Relaxed surfaces of Ag2HgGeTe3S (Cm)

Miller indices refer to the conventional cell with roughly a = 9.0 Å, b = 8.9 Å, c = 7.5 Å, beta = 125.7°. A slab's termination, or an adsorbate's site, needn't be the most stable one. Unless it was free, the lattice is the bulk crystal's, which may come from another functional.

A (001) slab (6 Ag, 3 Ge, 3 Hg, 3 S and 9 Te atoms), relaxed in r2SCAN+rVV10 with the first 14 atoms held:
24
Lattice="6.1936 0 0 0.0089 6.1936 0 0 0 32.5203" pbc="T T F"
S 3.201 2.997 11.663
Te 0.4 5.802 12.115
Ag 1.681 1.828 13.24
Ag 4.372 4.516 13.24
Te 3.201 0.13 14.927
Te 6.068 2.993 14.927
Hg 1.944 4.256 16.322
Ge 4.907 1.288 16.534
S 0.053 6.149 17.703
Te 3.437 2.761 18.155
Ag 1.216 1.474 19.28
Ag 4.726 4.98 19.28
Te 0.053 3.283 20.967
Te 2.92 6.145 20.967
Ag 4.851 4.408 8.502
Te 0.633 2.772 8.752
Te 2.909 6.077 8.85
Hg 5.061 1.068 10.223
Ge 1.841 4.319 10.503
Hg 4.945 1.224 22.445
Ge 1.75 4.433 22.592
S 2.838 2.962 23.806
Ag 4.662 4.399 24.198
Te 0.466 6.068 24.25

A (010) slab (6 Ag, 3 Ge, 3 Hg, 3 S and 9 Te atoms), relaxed in r2SCAN+rVV10:
24
Lattice="7.4131 0 0 -2.3386 7.1317 0 0 0 27.2162" pbc="T T F"
Te 5.393 4.582 7.032
Ag 3.092 4.298 8.208
Te 6.91 1.045 8.836
Ge -0.836 3.705 9.082
S 1.107 4.757 9.412
Hg 4.525 0.517 9.907
Ag 2.452 3.514 11.095
Te 5.139 4.276 11.219
Ag 4.774 7.037 11.432
Te 2.465 0.794 11.607
Ge 4.029 0.095 13.608
S 6.135 0.833 13.608
Hg -0.914 3.921 13.608
Te 1.817 4.615 13.608
Te 2.465 0.794 15.61
Ag 4.774 7.037 15.784
Te 5.139 4.276 15.997
Ag 2.452 3.514 16.121
Hg 4.525 0.517 17.309
S 1.107 4.757 17.804
Ge -0.836 3.705 18.134
Te 6.91 1.045 18.38
Ag 3.092 4.298 19.008
Te 5.393 4.582 20.184

A (001) slab (6 Ag, 3 Ge, 3 Hg, 3 S and 9 Te atoms), relaxed in r2SCAN+rVV10 with the first 13 atoms held:
24
Lattice="6.1936 0 0 0.0089 6.1936 0 0 0 32.3091" pbc="T T F"
Te 3.201 0.13 11.633
Te 6.068 2.993 11.633
Hg 1.944 4.256 13.029
Ge 4.907 1.288 13.24
S 0.053 6.149 14.41
Te 3.437 2.761 14.862
Ag 1.216 1.474 15.987
Ag 4.726 4.98 15.987
Te 0.053 3.283 17.673
Te 2.92 6.145 17.673
Hg 4.981 1.214 19.069
Ge 1.759 4.441 19.28
S 3.09 3.108 20.45
Ge 1.869 4.331 7.391
Te 0.122 6.08 8.288
S 2.97 3.228 8.901
Ag 1.455 1.537 9.942
Ag 4.663 4.741 9.942
Te 0.272 5.931 20.883
Ag 1.756 1.798 22.162
Ag 4.402 4.44 22.162
Te 3.464 0.276 23.808
Te 5.922 2.73 23.808
Hg 1.656 4.544 23.92

A (110) slab (12 Ag, 6 Ge, 6 Hg, 6 S and 18 Te atoms), relaxed in r2SCAN+rVV10 with the first 24 atoms held:
48
Lattice="7.4131 0 0 -2.3386 11.3001 0 0 0 30.9959" pbc="T T F"
Te 5.198 4.626 11.512
Te 0.323 10.276 11.512
Hg 6.665 2.579 12.732
Hg 1.79 8.229 12.732
Te 1.97 2.994 13.243
Te 4.508 8.644 13.243
Ag 2.505 0.32 13.886
Ag 5.042 5.97 13.886
Te 5.198 0.969 14.488
Te 0.323 6.619 14.488
Ge 1.856 4.658 15.287
Ge 4.393 10.308 15.287
S 3.9 5.198 15.951
S -0.975 10.848 15.951
Ag 5.042 3.019 16.287
Ag 0.166 8.669 16.287
Te 0.323 3.476 17.044
Te 2.86 9.126 17.044
Hg 1.79 1.43 18.264
Hg 4.327 7.08 18.264
Te 4.508 1.845 18.775
Te -0.368 7.495 18.775
Ag 0.166 4.821 19.418
Ag 2.703 10.471 19.418
Te -0.341 4.151 7.64
Te 2.197 10.104 7.663
Hg -0.193 9.053 8.12
Te 2.865 2.204 8.717
Te 5.188 7.473 8.766
Ag 2.42 7.904 9.232
Ag 0.21 2.013 9.257
Ge -0.574 5.564 9.687
Ge 4.233 0.343 9.842
S 1.358 6.258 10.635
Ag 5.086 9.555 10.581
S 6.31 0.523 10.651
Ag 2.537 4.037 10.661
Te 2.863 5.539 20.081
Te -1.967 11.156 20.113
Ge 4.454 3.572 20.763
Ge -0.647 8.995 20.909
Ag 0.664 2.241 21.424
S 1.607 9.341 21.393
S 6.438 4.099 21.517
Ag 3.564 7.595 21.673
Hg 3.616 0.245 22.223
Te 3.036 2.716 22.848
Te -1.685 8.265 23.063

A (20-1) slab (12 Ag, 6 Ge, 6 Hg, 6 S and 18 Te atoms), relaxed in r2SCAN+rVV10 with the first 18 atoms held:
48
Lattice="7.463 0 0 -2.8319 14.1894 0 0 0 27.528" pbc="T T F"
Te 0.98 0.711 11.576
Te 3.295 7.805 11.576
Te 4.8 0.98 13.229
Te 2.421 4.259 13.229
Te -0.347 8.075 13.229
Te 4.737 11.354 13.229
Ge 2.314 1.679 13.636
Ge 4.63 8.774 13.636
Hg -0.087 5.352 13.816
Hg 2.229 12.446 13.816
Ag 6.454 1.618 15.308
Ag 3.541 5.634 15.308
Ag 1.307 8.713 15.308
Ag -1.607 12.729 15.308
S 1.387 1.006 15.534
S 3.703 8.101 15.534
Te 5.915 4.292 15.952
Te 0.768 11.386 15.952
Te 0.324 11.211 7.526
Te -0.113 8.623 8.528
Te 4.718 0.633 8.664
Te 4.332 11.79 8.707
Te 2.004 4.606 8.822
Ge 1.845 12.268 9.374
Hg 2.568 2.049 9.668
Ge -0.248 5.675 9.742
Hg 4.892 9.242 9.761
Ag 6.001 1.868 10.747
Ag -1.445 12.191 10.832
Ag 3.84 5.095 10.866
Ag 0.935 9.2 11.001
S 6.209 4.357 11.229
S 0.983 11.691 11.351
Hg 2.914 2.206 17.314
Te 4.475 11.355 17.502
Te 5.16 0.619 17.672
Te -0.17 7.93 17.66
Te 2.362 4.816 17.854
Ge -0.223 5.343 17.985
Ge 2.088 12.18 18.077
Hg 4.949 8.767 18.938
Ag -0.995 11.6 19.174
Ag 5.833 2.578 19.26
Ag 1.463 8.985 19.543
Ag 4.115 5.811 19.767
S 6.395 4.77 19.947
S 1.245 11.559 19.991
Te 3.498 8.094 21.076

A (11-2) slab (8 Ag, 4 Ge, 4 Hg, 4 S and 12 Te atoms), relaxed in r2SCAN+rVV10 with the first 13 atoms held:
32
Lattice="6.1936 0 0 -3.0546 11.1279 0 0 0 27.4122" pbc="T T F"
Ge 4.332 0.211 11.283
Ag 4.513 4.803 11.586
Te -0.391 2.328 11.846
Te 0.126 6.696 12.37
Hg -1.944 8.515 12.857
S -0.053 10.855 12.989
Ag 1.83 1.858 13.489
Te 2.992 4.292 13.924
Ge 1.286 6.137 14.645
Ag 1.467 10.729 14.948
Te 2.757 8.254 15.207
Te 0.135 1.494 15.732
Hg 4.258 3.313 16.218
Te -0.142 3.483 7.334
Te -0.394 7.479 7.859
Ge -1.376 5.277 8.569
Te 3.332 0.787 8.94
Ag -1.209 9.696 9.131
Hg 1.084 2.252 9.492
S 2.961 4.959 9.638
Ag 1.491 7.002 9.807
Te 2.797 9.319 10.616
S -0.039 5.711 16.376
Te -0.192 10.077 17.178
Ag -1.623 7.545 17.297
Ge 1.402 0.973 17.983
Ag 1.693 6.181 18.02
Te 2.602 3.281 18.509
Hg 1.888 9.354 18.848
Ag 4.693 1.976 19.351
S 0.232 0.431 19.77
Te 3.345 7.284 19.762
